Relaxed structures: F-43m TbNiSb(110) on P21/m HfSe3(001)

2 cells of TbNiSb(110) on 3 of HfSe3(001), with [001] along [1-10]; the film is strained by +4.3% and +2.1% in the plane and −1.8% along its normal. The learned potential PET-MAD placed the film on the substrate, for up to three pairs of terminations. DFT then relaxed up to 6 Å on each side of the interface, with the rest of the substrate held and the rest of the film rigid, and the same atoms of each slab alone.

The interface (18 Hf, 20 Ni, 20 Sb, 54 Se and 20 Tb atoms), relaxed in r2SCAN+rVV10:
132
Lattice="3.723 5.3766 0 -7.4461 5.3766 0 0 0 60.48" pbc="T T F"
Se -2.799 2.143 6.685
Se 0.925 2.143 6.685
Se -6.514 5.163 6.664
Se -2.791 5.163 6.664
Se 0.932 5.163 6.664
Se -2.799 7.519 6.685
Hf -0.933 0.96 8.285
Hf -4.657 6.336 8.285
Hf -0.933 6.336 8.285
Se -4.654 3.65 9.275
Se -0.93 3.65 9.275
Se -4.654 9.026 9.275
Se -6.516 6.333 10.255
Se -2.793 6.333 10.255
Se 0.93 6.333 10.255
Hf -2.792 3.645 11.242
Hf 0.931 3.645 11.242
Hf -2.792 9.022 11.242
Se -0.931 2.452 12.84
Se -4.654 7.828 12.84
Se -0.931 7.828 12.84
Se -4.654 4.816 12.872
Se -0.931 4.816 12.872
Se 2.792 4.816 12.872
Se -2.792 3.378 16.115
Se 0.931 3.378 16.115
Se -6.515 6.39 16.082
Se -2.792 6.39 16.082
Se 0.931 6.39 16.082
Se -2.792 8.754 16.115
Hf -0.931 2.184 17.712
Hf -4.654 7.561 17.712
Hf -0.931 7.561 17.712
Se -4.654 4.875 18.691
Se -0.931 4.875 18.691
Se 2.792 4.875 18.691
Se -2.792 2.185 19.679
Se 0.931 2.185 19.679
Se -2.792 7.561 19.679
Hf -6.515 4.876 20.657
Hf -2.792 4.876 20.657
Hf 0.931 4.876 20.657
Se -4.654 3.683 22.255
Se -0.931 3.683 22.255
Se -4.654 6.047 22.287
Se -0.931 6.047 22.287
Se 2.792 6.047 22.287
Se -4.654 9.059 22.255
Se -2.792 2.244 25.498
Se 0.931 2.244 25.498
Se -2.792 4.609 25.53
Se 0.931 4.609 25.53
Se -2.792 7.621 25.498
Se -2.792 9.985 25.53
Hf -4.654 3.415 27.127
Hf -0.931 3.415 27.127
Hf -4.654 8.792 27.127
Se -0.922 0.714 28.129
Se -4.634 6.133 28.139
Se -0.938 6.104 28.162
Se -2.768 3.428 29.09
Se 0.921 3.421 29.122
Se -2.809 8.796 29.094
Hf -6.494 6.111 30.091
Hf 0.951 6.072 30.074
Hf -2.803 6.165 30.122
Se -0.943 2.008 31.512
Se -4.643 4.709 31.468
Se -0.852 7.516 31.608
Se 2.863 4.762 31.65
Se -1.041 4.944 31.949
Se -4.712 7.554 31.865
Tb 1.194 4.671 33.945
Tb -2.51 7.273 33.912
Ni -5.357 7.328 34.207
Sb -0.556 2.12 34.323
Ni -1.654 4.605 34.259
Sb -4.301 4.767 34.291
Sb -0.69 5.958 36.227
Ni 2.095 5.974 36.215
Sb -4.4 8.65 36.197
Ni -1.642 8.648 36.202
Tb -2.591 3.21 36.349
Tb -6.294 5.916 36.313
Tb 1.178 4.603 38.425
Tb -2.554 7.299 38.426
Sb -0.676 1.933 38.471
Sb -4.404 4.626 38.471
Ni -1.609 4.662 38.467
Ni -5.334 7.345 38.458
Tb -2.553 3.261 40.628
Tb -6.276 5.949 40.628
Sb -0.68 5.962 40.628
Ni 2.105 5.992 40.629
Sb -4.403 8.65 40.628
Ni -1.618 8.68 40.629
Sb -0.68 1.929 42.82
Sb -4.403 4.618 42.82
Ni -1.618 4.648 42.821
Tb 1.17 4.605 42.82
Ni -5.341 7.336 42.821
Tb -2.553 7.293 42.82
Tb -2.553 3.261 45.012
Tb -6.276 5.949 45.012
Sb -0.68 5.962 45.012
Ni 2.105 5.992 45.013
Sb -4.403 8.65 45.012
Ni -1.618 8.68 45.013
Sb -0.68 1.929 47.204
Sb -4.403 4.618 47.204
Ni -1.618 4.648 47.205
Tb 1.17 4.605 47.204
Ni -5.341 7.336 47.205
Tb -2.553 7.293 47.204
Tb -2.553 3.261 49.396
Tb -6.276 5.949 49.396
Sb -0.68 5.962 49.396
Ni 2.105 5.992 49.397
Sb -4.403 8.65 49.396
Ni -1.618 8.68 49.397
Sb -0.678 1.938 51.604
Sb -4.401 4.626 51.604
Ni -1.633 4.623 51.598
Tb 1.162 4.59 51.583
Ni -5.356 7.311 51.598
Tb -2.561 7.278 51.583
Ni 2.073 5.924 53.58
Ni -1.65 8.613 53.58
Tb -2.542 3.272 53.755
Tb -6.265 5.96 53.755
Sb -0.646 6.031 53.834
Sb -4.369 8.719 53.834

The strained slab of F-43m TbNiSb(110) alone (20 Ni, 20 Sb and 20 Tb atoms), relaxed in r2SCAN+rVV10:
60
Lattice="3.723 5.3766 0 -7.4461 5.3766 0 0 0 33.6" pbc="T T F"
Sb -0.634 2.03 6.906
Sb -4.357 4.718 6.906
Tb 1.19 4.65 6.99
Tb -2.533 7.338 6.99
Ni -1.615 4.657 7.194
Ni -5.338 7.346 7.194
Tb -2.547 3.276 9.134
Ni 2.077 5.947 9.128
Tb -6.27 5.964 9.134
Sb -0.658 6.015 9.127
Ni -1.646 8.636 9.128
Sb -4.381 8.703 9.127
Sb -0.671 1.959 11.324
Sb -4.394 4.648 11.324
Tb 1.174 4.624 11.322
Ni -1.599 4.69 11.333
Tb -2.549 7.313 11.322
Ni -5.322 7.378 11.333
Tb -2.54 3.294 13.503
Tb -6.263 5.982 13.503
Sb -0.667 5.995 13.503
Ni 2.119 6.025 13.504
Sb -4.39 8.683 13.503
Ni -1.604 8.713 13.504
Sb -0.667 1.963 15.695
Tb 1.183 4.638 15.695
Sb -4.39 4.651 15.695
Ni -1.604 4.681 15.696
Tb -2.54 7.327 15.695
Ni -5.327 7.369 15.696
Tb -2.54 3.294 17.887
Tb -6.263 5.982 17.887
Sb -0.667 5.995 17.887
Ni 2.119 6.025 17.888
Sb -4.39 8.683 17.887
Ni -1.604 8.713 17.888
Sb -0.667 1.963 20.079
Tb 1.183 4.638 20.079
Sb -4.39 4.651 20.079
Ni -1.604 4.681 20.08
Tb -2.54 7.327 20.079
Ni -5.327 7.369 20.08
Tb -2.54 3.294 22.271
Tb -6.263 5.982 22.271
Sb -0.667 5.995 22.271
Ni 2.119 6.025 22.272
Sb -4.39 8.683 22.271
Ni -1.604 8.713 22.272
Sb -0.665 1.971 24.479
Tb 1.176 4.623 24.458
Sb -4.388 4.659 24.479
Ni -1.62 4.656 24.473
Ni -5.343 7.344 24.473
Tb -2.547 7.311 24.458
Ni 2.086 5.957 26.455
Ni -1.637 8.646 26.455
Tb -2.529 3.305 26.63
Tb -6.252 5.994 26.63
Sb -0.633 6.064 26.709
Sb -4.356 8.752 26.709
